Relaxed structures from a DFT study of an O vacancy in a stack of amorphous HfO2 and amorphous SiO2 between TiN(001) electrodes with 1.7 more O per nm²

They can include metastable forms and reference structures, such as a clean host or a free molecule. Learned potentials proposed many of the starting structures, and made any amorphous part.

A periodic cell (Hf35N65O121Si24Ti65), relaxed in r2SCAN:
310
Lattice="10.79 0 0 0 10.79 0 -0.2897 2.055 31.5144" pbc="T T T"
N 10.562 1.138 0
N 1.423 3.591 0
N 5.533 4.419 0.032
N 0.564 7.726 0.019
N 8.858 9.413 0.045
N 2.242 10.226 0.046
N 6.382 0.294 0.056
N 3.929 1.946 0.062
N 8.055 2.742 0.114
N 9.699 5.279 0.085
Ti 0.999 5.696 0.15
N 7.184 6.882 0.078
N 4.682 8.553 0.07
Ti 4.309 10.63 0.091
Ti 5.96 2.333 0.178
Ti 3.485 4.016 0.156
Ti 5.115 6.494 0.157
Ti 2.643 8.144 0.154
N 8.472 0.69 2.111
Ti 10.546 1.1 2.088
N 1.81 1.517 2.095
Ti 3.859 1.909 2.144
N 5.976 2.341 2.141
Ti 8.106 2.751 2.13
N 10.126 3.178 2.097
Ti 1.369 3.54 2.14
N 3.474 4.005 2.132
N 7.629 4.828 2.115
Ti 9.663 5.25 2.133
N 0.975 5.668 2.118
Ti 3.053 6.082 2.14
N 5.14 6.501 2.132
Ti 7.242 6.925 2.131
N 9.282 7.335 2.103
Ti 0.517 7.776 2.147
N 2.631 8.167 2.128
N 6.806 8.989 2.103
Ti 8.872 9.414 2.12
N 0.149 9.829 2.082
Ti 2.203 10.275 2.124
N 4.309 10.649 2.132
Ti 6.412 0.266 2.156
Ti 5.596 4.427 2.174
Ti 4.74 8.592 2.164
N 10.535 1.11 4.245
Ti 5.972 2.335 4.233
N 1.393 3.59 4.241
Ti 3.465 4.008 4.238
N 9.697 5.253 4.24
Ti 0.991 5.677 4.22
Ti 5.129 6.502 4.223
N 0.568 7.754 4.238
Ti 2.64 8.162 4.247
Ti 6.814 8.998 4.244
N 8.876 9.408 4.229
Ti 8.462 0.694 4.305
Ti 1.817 1.519 4.306
N 3.883 1.933 4.269
N 8.046 2.76 4.259
Ti 10.111 3.171 4.288
N 5.555 4.422 4.252
Ti 7.634 4.832 4.282
N 3.06 6.087 4.263
N 7.217 6.911 4.256
Ti 9.287 7.329 4.275
N 4.731 8.576 4.256
Ti 0.156 9.832 4.259
N 2.227 10.243 4.27
Ti 4.304 10.654 4.255
N 6.392 11.058 4.256
N 3.463 4.015 6.338
Ti 5.554 4.43 6.329
Ti 9.694 5.26 6.333
N 5.142 6.5 6.34
Ti 0.579 7.761 6.334
Ti 4.746 8.57 6.343
Ti 8.889 9.401 6.336
N 8.458 0.689 6.386
Ti 10.536 1.096 6.381
N 1.806 1.525 6.393
Ti 3.883 1.945 6.426
N 5.962 2.342 6.356
Ti 8.026 2.77 6.401
N 10.102 3.177 6.4
Ti 1.37 3.604 6.355
N 7.626 4.835 6.379
N 0.982 5.681 6.362
Ti 3.075 6.091 6.405
Ti 7.206 6.906 6.403
N 9.291 7.328 6.381
N 2.659 8.167 6.356
N 6.815 8.988 6.402
N 0.162 9.826 6.387
Ti 2.229 10.236 6.42
N 4.311 10.647 6.384
Ti 6.389 11.044 6.357
Ti 8.434 0.646 8.448
Ti 1.753 1.576 8.447
Ti 5.938 2.354 8.436
Ti 3.447 4.038 8.383
N 5.532 4.428 8.382
N 9.701 5.256 8.439
Ti 0.914 5.704 8.449
Ti 5.195 6.516 8.422
Ti 9.338 7.324 8.433
Ti 2.67 8.162 8.431
N 4.778 8.584 8.421
N 8.9 9.397 8.419
Ti 4.376 10.579 8.401
N 3.86 1.929 8.546
Ti 10.111 3.234 8.452
N 1.354 3.635 8.466
Ti 7.624 4.794 8.463
N 3.076 6.093 8.54
N 0.575 7.757 8.46
Ti 6.845 9.041 8.537
Ti 0.129 9.766 8.472
N 6.377 11.05 8.484
N 10.532 1.109 8.559
N 8.022 2.751 8.616
N 7.254 6.907 8.562
N 2.269 10.233 8.713
O 8.516 0.688 10.495
O 5.837 2.494 10.485
O 7.614 4.78 10.514
O 5.222 6.446 10.531
O 2.926 8.076 10.465
O 0.191 9.911 10.481
O 1.669 1.927 10.608
O 3.132 4.032 10.562
O 0.979 5.829 10.582
O 7.195 8.874 10.613
Hf 3.86 2.104 10.691
O 10.089 3.045 10.688
Hf 3.287 6.117 10.686
Hf 7.205 6.798 10.755
Hf 7.781 2.769 10.922
Hf 2.147 9.794 11.044
Hf 10.589 1.008 11.098
O 3.962 10.845 11.21
Hf 1.04 3.934 11.39
Hf 10.466 6.996 11.981
Hf 7.915 10.134 12.04
O 1.328 8.193 12.354
O 6.808 1.129 12.476
O 1.311 11.101 12.499
O 10.459 5.015 12.605
O 2.618 5.492 12.606
O 9.429 1.084 12.729
O 3.863 2.153 12.746
O 9.361 8.775 12.703
O 7.139 6.655 12.847
O 7.964 3.465 12.851
O 6.095 9.497 12.922
O 5.083 4.48 13.164
Hf 4.92 11.186 13.186
O 1.379 3.149 13.446
Hf 6.843 4.832 13.821
Hf 2.244 7.165 13.803
O 4.114 7.699 13.843
Hf 3.377 3.916 13.975
Hf 8.036 1.742 14.092
O 10.488 6.959 14.136
Hf 6.079 7.901 14.165
Hf 1.823 1.045 14.308
O 3.337 10.369 14.259
O 8.212 10.386 14.383
Hf 10.638 4.706 14.605
Hf 9.804 8.956 14.718
O 5.942 11.624 14.934
O 1.788 5.478 15.014
O 0.194 10.703 14.995
O 3.502 2.088 15.093
O 9.664 2.926 15.05
O 6.76 3.228 15.179
O 6.051 6.16 15.228
O 1.713 8.361 15.374
O 8.545 5.184 15.475
O 7.989 8.11 15.451
O 4.192 4.256 15.827
O 5.508 9.076 15.772
Hf 3.514 9.195 16.07
O 8.182 1.44 16.226
O 1.254 2.005 16.216
Hf 5.101 2.284 16.265
Hf 7.122 10.305 16.254
O 3.469 7.045 16.532
Hf 10.238 1.098 16.552
O -0.038 5.284 16.726
O 10.306 7.877 16.677
Hf 8.205 3.495 16.768
Hf 1.396 6.796 16.806
Hf 4.993 5.732 16.871
Hf 8.603 6.716 16.888
O 9.166 10.091 16.94
O 3.108 10.853 16.947
O 6.214 3.904 17.518
O 6.077 11.589 17.52
O 9.86 2.762 17.729
O 6.712 6.777 17.7
Hf 2.228 1.565 17.977
O 4.085 2.538 18.107
O 0.494 11.054 18.113
O 1.461 8.446 18.179
O 6.974 9.345 18.152
O 8.666 4.968 18.251
Hf 10.296 9.203 18.393
O 4.131 8.989 18.541
Hf 0.057 4.287 18.584
O 1.597 5.775 18.62
O 4.464 6.223 18.769
O 9.122 7.459 18.974
O 1.48 3.095 19.063
Hf 5.734 7.946 19.069
O 7.519 2.129 19.181
Hf 5.8 3.078 19.316
Hf 7.022 10.995 19.331
Hf 2.509 9.17 19.711
O 8.992 10.331 19.917
O 2.715 11.313 19.872
Hf 2.933 5.73 20.107
Hf 8.405 5.926 20.116
O 5.316 12.008 20.141
O 0.436 9.293 20.376
O 10.147 4.776 20.537
O 7.026 4.323 20.554
O 4.568 4.484 20.626
O 6.3 6.68 20.628
O 6.298 9.389 20.616
O 3.043 7.58 20.703
Si 3.909 11.698 20.896
Si 10.003 10.03 21.178
Si 5.871 5.237 21.279
O 1.714 5.115 21.565
O 4.13 10.254 21.64
O 3.727 2.138 21.927
Si 0.283 4.527 21.947
O 10.568 11.321 21.932
O 8.411 6.236 22.035
Si 5.679 9.821 22.044
O 0.371 2.959 22.29
O 9.288 9.07 22.275
O 6.522 11.132 22.516
O 5.741 5.195 22.87
Si 0.435 1.533 23.006
O 10.361 5.176 23.247
O 5.639 8.739 23.228
O 1.967 11.887 23.341
Si 3.357 1.89 23.517
O 6.56 2.796 23.499
Si 8.923 5.888 23.514
O 0.646 8.475 23.609
Si 9.817 8.65 23.764
Si 6.221 12.043 23.848
O 3.19 9.204 24.034
Si 6.404 4.312 24.077
O 4.618 11.857 24.13
O 7.869 4.954 24.333
O 9.129 7.292 24.282
O 10.485 12.2 24.435
O 3.183 3.191 24.454
Si 4.618 8.569 24.474
Si 1.759 8.889 24.718
O 4.339 7.009 24.795
O 9.539 9.807 24.85
O 7.089 11.488 25.049
O 5.405 4.262 25.354
O 1.24 10.214 25.465
Si -0.225 10.918 25.451
Si 3.855 3.919 25.762
O 1.963 7.661 25.76
O 5.142 9.202 25.87
Si 3.299 6.792 26.047
O 2.975 5.238 26.065
Si 7.162 11.588 26.675
O 10.253 11.36 26.938
O 7.872 2.216 26.968
O 3.765 3.126 27.153
O 7.872 10.214 27.154
O 5.629 11.733 27.192
O 4.01 7.377 27.391
Si 4.923 8.731 27.436
O 8.214 4.817 27.598
O 8.676 7.506 27.619
O 1.702 12.45 27.637
O 10.183 3.019 27.829
Si 8.583 3.274 27.983
Si 0.122 12.373 28.027
Si 7.912 8.89 28.117
O 6.323 8.476 28.156
O 4.167 9.898 28.291
Si 2.833 2.556 28.369
Si 8.537 6.131 28.535
Si 5.002 11.282 28.617
O 3.929 12.399 29.209
O 2.097 3.528 29.404
O 8.093 2.919 29.477
O 9.801 5.649 29.451
O 8.671 9.298 29.478
O -0.084 11.809 29.502
O 7.34 6.507 29.566
O 6.236 11.064 29.59
Ti 8.148 2.774 31.296
Ti 1.613 3.585 31.271
Ti 9.888 5.273 31.277
Ti 8.952 9.358 31.291
Ti -0.133 11.855 31.348
Ti 7.29 6.851 31.375
N 2.766 8.138 31.505
Ti 6.502 11.069 31.45

A periodic cell (Hf35N65O121Si24Ti65), relaxed in r2SCAN:
310
Lattice="10.79 0 0 0 10.79 0 -0.2897 2.055 31.5144" pbc="T T T"
N 6.384 0.28 0.048
N 10.564 1.126 0
N 5.541 4.404 0.028
N 0.569 7.712 0.011
N 8.863 9.4 0.041
N 2.245 10.211 0.038
N 3.934 1.931 0.052
N 8.059 2.732 0.113
Ti 3.485 4.005 0.147
N 9.703 5.258 0.091
Ti 1.009 5.679 0.142
Ti 5.12 6.48 0.148
N 7.187 6.865 0.074
Ti 2.644 8.128 0.147
N 4.689 8.54 0.062
Ti 4.318 10.616 0.079
Ti 5.961 2.318 0.17
Ti 6.417 0.25 2.148
N 8.476 0.676 2.102
Ti 10.549 1.086 2.075
N 1.812 1.506 2.081
Ti 3.863 1.894 2.136
N 5.981 2.327 2.131
Ti 8.113 2.745 2.125
N 10.129 3.163 2.096
Ti 1.368 3.53 2.136
N 3.478 3.99 2.126
N 7.633 4.814 2.114
Ti 9.669 5.24 2.137
N 0.979 5.652 2.114
Ti 3.057 6.064 2.124
N 5.143 6.486 2.125
Ti 7.25 6.906 2.131
N 9.287 7.32 2.084
Ti 0.522 7.755 2.144
N 2.636 8.149 2.117
N 6.812 8.972 2.094
Ti 8.878 9.394 2.115
N 0.153 9.815 2.077
Ti 2.207 10.258 2.115
N 4.313 10.633 2.119
Ti 5.6 4.412 2.164
Ti 4.744 8.577 2.153
N 10.541 1.093 4.227
Ti 5.979 2.318 4.224
N 1.396 3.575 4.24
Ti 3.468 3.998 4.231
N 5.557 4.405 4.237
Ti 1.001 5.657 4.231
N 3.064 6.072 4.249
Ti 5.131 6.484 4.219
N 0.571 7.738 4.232
Ti 2.641 8.142 4.224
N 4.734 8.56 4.241
Ti 6.82 8.978 4.24
N 8.88 9.391 4.218
Ti 4.311 10.637 4.242
N 6.394 11.041 4.243
Ti 8.469 0.674 4.296
Ti 1.818 1.509 4.286
N 3.887 1.915 4.256
N 8.05 2.743 4.254
Ti 10.113 3.154 4.305
Ti 7.634 4.814 4.297
N 9.7 5.235 4.257
N 7.222 6.894 4.251
Ti 9.291 7.317 4.256
Ti 0.155 9.816 4.264
N 2.233 10.229 4.251
N 5.968 2.323 6.34
N 3.464 4 6.329
Ti 5.56 4.4 6.301
Ti 9.691 5.264 6.32
N 5.151 6.483 6.328
Ti 0.571 7.73 6.321
N 2.659 8.15 6.34
Ti 4.753 8.569 6.317
Ti 8.886 9.35 6.319
Ti 6.382 11.027 6.334
N 8.467 0.663 6.379
Ti 10.551 1.091 6.352
N 1.81 1.51 6.377
Ti 3.883 1.912 6.399
Ti 8.033 2.762 6.395
N 10.1 3.161 6.41
Ti 1.364 3.593 6.356
N 7.625 4.82 6.391
N 0.983 5.665 6.362
Ti 3.066 6.086 6.387
Ti 7.226 6.884 6.382
N 9.296 7.306 6.393
N 6.821 8.966 6.39
N 0.167 9.808 6.367
Ti 2.25 10.215 6.383
N 4.316 10.63 6.357
Ti 8.437 0.619 8.435
Ti 1.782 1.562 8.434
Ti 5.951 2.296 8.421
Ti 3.446 4.01 8.375
N 5.519 4.393 8.364
Ti 1.077 5.716 8.446
Ti 5.138 6.517 8.401
N 0.588 7.738 8.428
Ti 2.677 8.15 8.424
N 4.776 8.574 8.399
N 8.906 9.384 8.413
Ti 0.188 9.79 8.44
Ti 4.363 10.557 8.374
N 10.542 1.09 8.532
N 3.872 1.904 8.529
Ti 10.126 3.05 8.459
N 1.325 3.637 8.489
Ti 7.446 4.752 8.471
N 3.084 6.075 8.54
N 7.245 6.871 8.538
Ti 6.828 9.016 8.538
N 6.378 11.026 8.464
N 8.037 2.746 8.612
Ti 9.347 7.44 8.597
N 2.289 10.221 8.66
O 2.901 8.053 10.443
O 5.854 2.435 10.453
O 7.551 4.731 10.476
O 5.207 6.443 10.498
N 9.272 7.05 10.462
O 0.246 9.908 10.466
O 8.546 11.455 10.489
O 1.693 1.862 10.592
O 3.157 3.998 10.58
O 1.065 5.784 10.564
O 7.115 8.909 10.593
Hf 3.876 2.06 10.683
O 10.102 3.017 10.666
Hf 3.296 6.095 10.724
Hf 7.241 6.791 10.745
Hf 7.783 2.742 10.932
Hf 10.611 0.982 11.131
Hf 2.16 9.758 11.11
O 3.958 10.816 11.237
Hf 1.053 3.907 11.369
Hf 10.496 7.023 11.992
Hf 7.902 10.129 12.016
O 1.401 8.174 12.424
O 6.84 1.135 12.473
O 1.305 11.064 12.534
O 10.547 5.009 12.63
O 9.45 1.13 12.741
O 4.006 2.166 12.717
O 2.655 5.503 12.654
O 9.393 8.852 12.715
O 7.974 3.492 12.839
O 7.161 6.679 12.852
O 6.119 9.511 12.942
O 5.108 4.511 13.097
Hf 4.932 11.18 13.217
O 1.498 3.054 13.352
Hf 6.838 4.853 13.806
O 4.169 7.721 13.826
Hf 3.423 3.871 13.902
Hf 2.329 7.162 13.874
Hf 8.053 1.772 14.094
O 10.365 6.973 14.19
Hf 6.125 7.923 14.193
Hf 1.809 1.061 14.333
O 3.337 10.377 14.272
O 8.221 10.421 14.416
Hf 10.544 4.851 14.64
Hf 9.79 8.999 14.722
O 5.952 11.645 14.946
O 0.168 10.742 15.034
O 3.515 2.075 15.063
O 9.653 3.002 15.056
O 1.695 5.529 15.063
O 6.748 3.254 15.165
O 6.034 6.172 15.217
O 1.704 8.403 15.382
O 8.505 5.236 15.497
O 7.979 8.159 15.493
O 4.183 4.264 15.778
O 5.499 9.11 15.782
Hf 3.512 9.236 16.104
O 8.18 1.49 16.224
O 1.254 2.038 16.231
Hf 5.094 2.302 16.263
Hf 7.118 10.339 16.271
O 3.449 7.055 16.488
Hf 10.227 1.146 16.582
O 10.292 7.976 16.704
Hf 8.191 3.536 16.763
O -0.138 5.415 16.794
Hf 4.973 5.736 16.849
Hf 1.362 6.859 16.826
Hf 8.616 6.758 16.931
O 9.12 10.179 17.04
O 3.105 10.907 16.952
O 6.197 3.918 17.51
O 6.074 11.624 17.534
O 9.855 2.821 17.733
O 6.691 6.792 17.694
Hf 2.219 1.608 17.997
O 4.076 2.571 18.106
O 0.49 11.099 18.141
O 1.457 8.491 18.203
O 6.94 9.358 18.164
O 8.622 4.99 18.284
Hf 10.287 9.259 18.426
O 4.106 9.006 18.52
Hf 0.033 4.338 18.611
O 1.585 5.808 18.622
O 4.436 6.234 18.747
O 9.115 7.482 18.995
O 1.468 3.148 19.074
Hf 5.705 7.952 19.061
O 7.52 2.138 19.197
Hf 5.804 3.088 19.313
Hf 7.019 11.003 19.343
Hf 2.509 9.196 19.734
O 2.71 11.343 19.882
O 8.982 10.343 19.954
Hf 2.923 5.742 20.104
Hf 8.377 5.95 20.135
O 5.31 12.023 20.148
O 0.44 9.323 20.407
O 7.012 4.33 20.572
O 4.552 4.495 20.622
O 10.126 4.801 20.56
O 6.277 6.684 20.627
O 6.278 9.394 20.619
O 3.062 7.595 20.701
Si 3.906 11.718 20.906
Si 9.997 10.045 21.212
Si 5.851 5.242 21.287
O 1.699 5.142 21.569
O 4.114 10.267 21.642
O 3.728 2.153 21.944
Si 0.271 4.551 21.962
Si 5.663 9.825 22.048
O 10.548 11.341 21.964
O 8.383 6.254 22.056
O 0.36 2.983 22.311
O 9.285 9.073 22.297
O 6.505 11.136 22.522
O 5.722 5.198 22.878
Si 0.426 1.557 23.028
O 5.624 8.741 23.23
O 10.347 5.202 23.261
O 1.959 11.904 23.349
Si 3.352 1.9 23.531
O 6.548 2.8 23.512
Si 8.905 5.902 23.531
O 0.637 8.468 23.634
Si 9.81 8.653 23.787
Si 6.211 12.046 23.856
O 3.182 9.205 24.043
Si 6.39 4.318 24.085
O 4.608 11.861 24.145
O 7.854 4.96 24.344
O 9.11 7.302 24.307
O 3.178 3.201 24.467
Si 4.609 8.568 24.481
O 10.485 12.221 24.46
Si 1.754 8.892 24.735
O 4.328 7.009 24.804
O 9.537 9.82 24.862
O 7.085 11.486 25.051
O 5.397 4.272 25.366
O 1.24 10.224 25.472
Si -0.225 10.928 25.462
Si 3.849 3.926 25.776
O 1.962 7.672 25.785
O 5.141 9.197 25.875
O 2.966 5.242 26.083
Si 3.294 6.795 26.061
Si 7.161 11.585 26.677
O 7.875 2.212 26.968
O 10.251 11.357 26.951
O 3.767 3.128 27.164
O 7.87 10.212 27.158
O 5.627 11.733 27.192
O 4.014 7.373 27.403
Si 4.926 8.727 27.442
O 8.216 4.812 27.593
O 8.676 7.503 27.614
O 1.706 12.446 27.639
O 10.187 3.019 27.83
Si 8.586 3.269 27.983
Si 0.126 12.374 28.03
Si 7.914 8.887 28.12
O 6.325 8.472 28.163
O 4.168 9.896 28.294
Si 2.833 2.555 28.376
Si 8.541 6.126 28.527
Si 5.004 11.279 28.616
O 3.933 12.395 29.214
O 2.092 3.522 29.408
O 9.806 5.646 29.442
O 8.097 2.915 29.477
O 8.677 9.285 29.481
O -0.082 11.806 29.502
O 7.345 6.498 29.561
O 6.244 11.057 29.582
Ti 8.151 2.76 31.298
Ti 1.617 3.569 31.284
Ti 9.895 5.266 31.264
Ti 8.959 9.345 31.297
Ti -0.131 11.837 31.341
Ti 7.29 6.839 31.366
Ti 6.507 11.052 31.442
N 1.133 5.636 31.509
N 2.77 8.122 31.49

A periodic cell (Hf35N65O121Si24Ti65), relaxed in r2SCAN:
310
Lattice="10.79 0 0 0 10.79 0 -0.2897 2.055 31.5144" pbc="T T T"
N 6.392 0.277 0.05
N 3.941 1.929 0.049
N 5.546 4.403 0.022
N 0.577 7.708 0.01
N 8.87 9.399 0.039
N 2.254 10.211 0.037
N 8.065 2.725 0.106
Ti 3.495 3.999 0.144
N 9.709 5.26 0.072
Ti 1.016 5.679 0.134
Ti 5.122 6.473 0.145
N 7.193 6.867 0.079
Ti 2.655 8.126 0.144
N 4.697 8.537 0.062
Ti 4.322 10.616 0.079
Ti 5.969 2.321 0.164
Ti 6.425 0.249 2.143
N 8.485 0.674 2.101
Ti 10.558 1.081 2.077
N 1.822 1.5 2.081
Ti 3.874 1.889 2.133
N 5.989 2.323 2.129
Ti 8.12 2.741 2.115
N 10.138 3.161 2.084
Ti 1.385 3.523 2.129
N 3.488 3.988 2.119
N 7.641 4.809 2.101
Ti 9.684 5.236 2.12
N 0.988 5.65 2.108
Ti 3.055 6.064 2.119
N 5.15 6.484 2.117
Ti 7.258 6.903 2.144
N 9.296 7.317 2.076
Ti 0.528 7.759 2.138
N 2.644 8.148 2.118
N 6.818 8.973 2.089
Ti 8.883 9.391 2.111
N 0.161 9.811 2.073
Ti 2.218 10.256 2.115
N 4.323 10.629 2.121
Ti 5.603 4.407 2.16
Ti 4.755 8.577 2.152
N 10.551 1.091 4.229
Ti 5.987 2.319 4.224
N 8.063 2.739 4.241
N 1.409 3.571 4.229
Ti 3.482 3.992 4.221
N 5.569 4.402 4.24
N 9.716 5.236 4.232
Ti 1.009 5.66 4.211
N 3.071 6.067 4.248
Ti 5.129 6.481 4.228
N 7.233 6.891 4.243
Ti 9.315 7.31 4.243
N 0.586 7.734 4.223
Ti 2.654 8.139 4.232
N 4.743 8.557 4.243
Ti 6.828 8.989 4.235
N 8.892 9.39 4.223
Ti 4.318 10.631 4.25
N 6.405 11.043 4.239
Ti 8.477 0.68 4.297
Ti 1.827 1.5 4.289
N 3.895 1.915 4.255
Ti 10.127 3.155 4.278
Ti 7.651 4.8 4.27
Ti 0.168 9.812 4.26
N 2.241 10.227 4.255
N 5.982 2.322 6.339
Ti 1.389 3.573 6.335
N 3.485 3.998 6.326
Ti 5.573 4.417 6.313
Ti 9.699 5.256 6.327
N 0.999 5.661 6.346
N 5.174 6.485 6.331
Ti 7.255 6.909 6.281
Ti 0.562 7.735 6.313
N 2.67 8.145 6.346
Ti 4.779 8.551 6.33
Ti 8.896 9.357 6.34
Ti 6.402 11.011 6.334
N 8.478 0.666 6.373
Ti 10.567 1.073 6.36
N 1.822 1.503 6.376
Ti 3.887 1.927 6.4
Ti 8.05 2.758 6.37
N 10.117 3.162 6.388
N 7.643 4.824 6.379
Ti 3.104 6.065 6.392
N 9.302 7.307 6.388
N 6.836 8.966 6.401
N 0.175 9.801 6.375
Ti 2.249 10.225 6.391
N 4.328 10.624 6.364
Ti 8.473 0.646 8.43
Ti 1.76 1.554 8.435
Ti 5.959 2.329 8.417
Ti 10.124 3.209 8.44
N 1.378 3.604 8.449
Ti 3.489 4.025 8.376
N 5.558 4.412 8.371
N 9.712 5.231 8.411
Ti 0.97 5.656 8.434
Ti 5.12 6.481 8.398
N 0.609 7.736 8.433
Ti 2.703 8.142 8.424
N 4.81 8.555 8.415
N 8.902 9.36 8.42
Ti 4.366 10.546 8.372
N 10.55 1.091 8.542
N 3.876 1.907 8.528
Ti 7.642 4.699 8.461
N 3.089 6.068 8.538
Ti 0.155 9.772 8.452
N 6.386 11.035 8.465
N 8.039 2.727 8.602
Ti 9.464 7.315 8.617
Ti 6.841 9.112 8.578
N 2.29 10.217 8.686
O 5.86 2.438 10.453
O 7.554 4.744 10.48
O 5.206 6.444 10.477
N 9.191 7.095 10.489
O 2.906 8.053 10.452
O 0.227 9.9 10.47
O 8.533 11.457 10.489
O 1.689 1.871 10.591
O 3.157 3.997 10.58
O 1.051 5.778 10.572
O 7.089 8.88 10.575
Hf 3.874 2.065 10.675
O 10.101 3.027 10.679
Hf 3.278 6.091 10.704
Hf 7.196 6.762 10.842
Hf 7.783 2.748 10.944
Hf 10.605 0.987 11.111
Hf 2.155 9.764 11.082
O 3.957 10.819 11.239
Hf 1.043 3.91 11.396
Hf 10.458 7.033 11.992
Hf 7.894 10.125 12.007
O 1.373 8.167 12.411
O 6.833 1.126 12.476
O 1.301 11.066 12.522
O 10.531 5.015 12.643
O 9.441 1.14 12.733
O 4.016 2.169 12.718
O 2.649 5.498 12.657
O 9.375 8.864 12.726
O 7.951 3.495 12.851
O 7.157 6.669 12.888
O 6.117 9.497 12.938
O 5.105 4.52 13.102
Hf 4.925 11.177 13.209
O 1.499 3.048 13.35
Hf 6.822 4.838 13.849
O 4.146 7.733 13.848
Hf 3.42 3.868 13.897
Hf 2.306 7.162 13.858
Hf 8.051 1.768 14.098
O 10.322 6.978 14.188
Hf 6.102 7.931 14.219
Hf 1.796 1.061 14.32
O 3.325 10.38 14.271
O 8.209 10.424 14.418
Hf 10.513 4.865 14.654
Hf 9.774 9.004 14.735
O 5.937 11.641 14.946
O 0.157 10.748 15.03
O 3.5 2.075 15.062
O 9.637 3.004 15.063
O 1.664 5.545 15.065
O 6.732 3.243 15.185
O 6.011 6.178 15.233
O 1.681 8.402 15.375
O 8.479 5.23 15.519
O 7.958 8.164 15.505
O 4.167 4.267 15.778
O 5.482 9.114 15.794
Hf 3.489 9.239 16.09
O 8.17 1.486 16.232
O 1.245 2.039 16.233
Hf 5.072 2.295 16.266
Hf 7.108 10.341 16.272
O 3.432 7.064 16.503
Hf 10.221 1.15 16.581
O 10.277 7.973 16.709
Hf 8.168 3.523 16.792
O 10.633 5.42 16.804
Hf 1.349 6.863 16.827
Hf 4.949 5.738 16.863
Hf 8.6 6.758 16.945
O 9.119 10.175 17.027
O 3.098 10.905 16.957
O 6.174 3.93 17.517
O 6.058 11.621 17.532
O 9.847 2.821 17.74
O 6.674 6.795 17.701
Hf 2.204 1.609 17.999
O 4.061 2.574 18.111
O 0.479 11.102 18.143
O 1.447 8.5 18.202
O 6.938 9.366 18.168
O 8.608 4.99 18.298
Hf 10.277 9.262 18.427
O 4.1 9.013 18.54
Hf 0.022 4.342 18.618
O 1.572 5.813 18.627
O 4.424 6.242 18.759
O 9.101 7.485 19.002
O 1.458 3.15 19.077
Hf 5.7 7.959 19.069
O 7.504 2.156 19.169
Hf 5.783 3.1 19.317
Hf 7.01 11.015 19.339
Hf 2.499 9.202 19.738
O 2.702 11.348 19.887
O 8.972 10.357 19.952
Hf 2.909 5.751 20.112
Hf 8.367 5.953 20.146
O 5.305 12.031 20.148
O 0.425 9.328 20.406
O 6.999 4.333 20.578
O 4.539 4.504 20.63
O 10.116 4.803 20.568
O 6.268 6.689 20.635
O 6.278 9.402 20.62
O 3.039 7.601 20.711
Si 3.9 11.723 20.907
Si 9.985 10.053 21.21
Si 5.84 5.248 21.294
O 1.688 5.149 21.578
O 4.112 10.271 21.642
O 3.726 2.158 21.945
Si 0.262 4.555 21.97
Si 5.661 9.831 22.047
O 10.54 11.347 21.964
O 8.373 6.256 22.066
O 0.354 2.986 22.314
O 9.273 9.08 22.295
O 6.501 11.144 22.52
O 5.714 5.201 22.885
Si 0.422 1.56 23.029
O 5.622 8.745 23.228
O 10.338 5.203 23.27
O 1.956 11.905 23.344
Si 3.347 1.902 23.53
O 6.546 2.804 23.517
Si 8.898 5.906 23.54
O 0.631 8.472 23.625
Si 9.804 8.659 23.783
Si 6.207 12.05 23.857
O 3.178 9.204 24.035
Si 6.385 4.322 24.091
O 4.604 11.863 24.144
O 9.105 7.309 24.309
O 7.846 4.967 24.355
O 3.172 3.202 24.467
Si 4.605 8.569 24.476
O 10.485 12.224 24.463
Si 1.749 8.892 24.726
O 4.324 7.01 24.799
O 9.534 9.825 24.858
O 7.082 11.483 25.048
O 5.392 4.273 25.371
O 1.239 10.223 25.465
Si -0.225 10.928 25.462
Si 3.843 3.926 25.776
O 1.955 7.67 25.773
O 5.135 9.199 25.871
O 2.96 5.243 26.081
Si 3.288 6.796 26.056
Si 7.163 11.582 26.673
O 7.881 2.207 26.961
O 10.253 11.35 26.954
O 3.764 3.127 27.161
O 7.869 10.205 27.15
O 5.631 11.733 27.192
O 4.006 7.376 27.397
Si 4.922 8.727 27.438
O 8.217 4.807 27.59
O 8.676 7.497 27.612
O 1.709 12.439 27.639
O 10.191 3.013 27.828
Si 8.589 3.264 27.978
Si 0.129 12.368 28.032
Si 7.913 8.88 28.113
O 6.323 8.467 28.154
O 4.17 9.896 28.293
Si 2.835 2.549 28.374
Si 8.542 6.12 28.527
Si 5.007 11.277 28.616
O 3.937 12.395 29.212
O 2.094 3.519 29.404
O 9.808 5.638 29.438
O 8.099 2.906 29.471
O 8.673 9.285 29.475
O -0.076 11.799 29.502
O 7.347 6.495 29.56
O 6.247 11.054 29.581
Ti 8.158 2.756 31.291
Ti 1.619 3.565 31.274
Ti 9.902 5.263 31.264
Ti 8.969 9.341 31.286
Ti -0.123 11.839 31.344
Ti 7.302 6.841 31.37
Ti 6.513 11.044 31.44
N 10.284 3.176 31.508
N 1.142 5.631 31.503
N 2.783 8.121 31.485
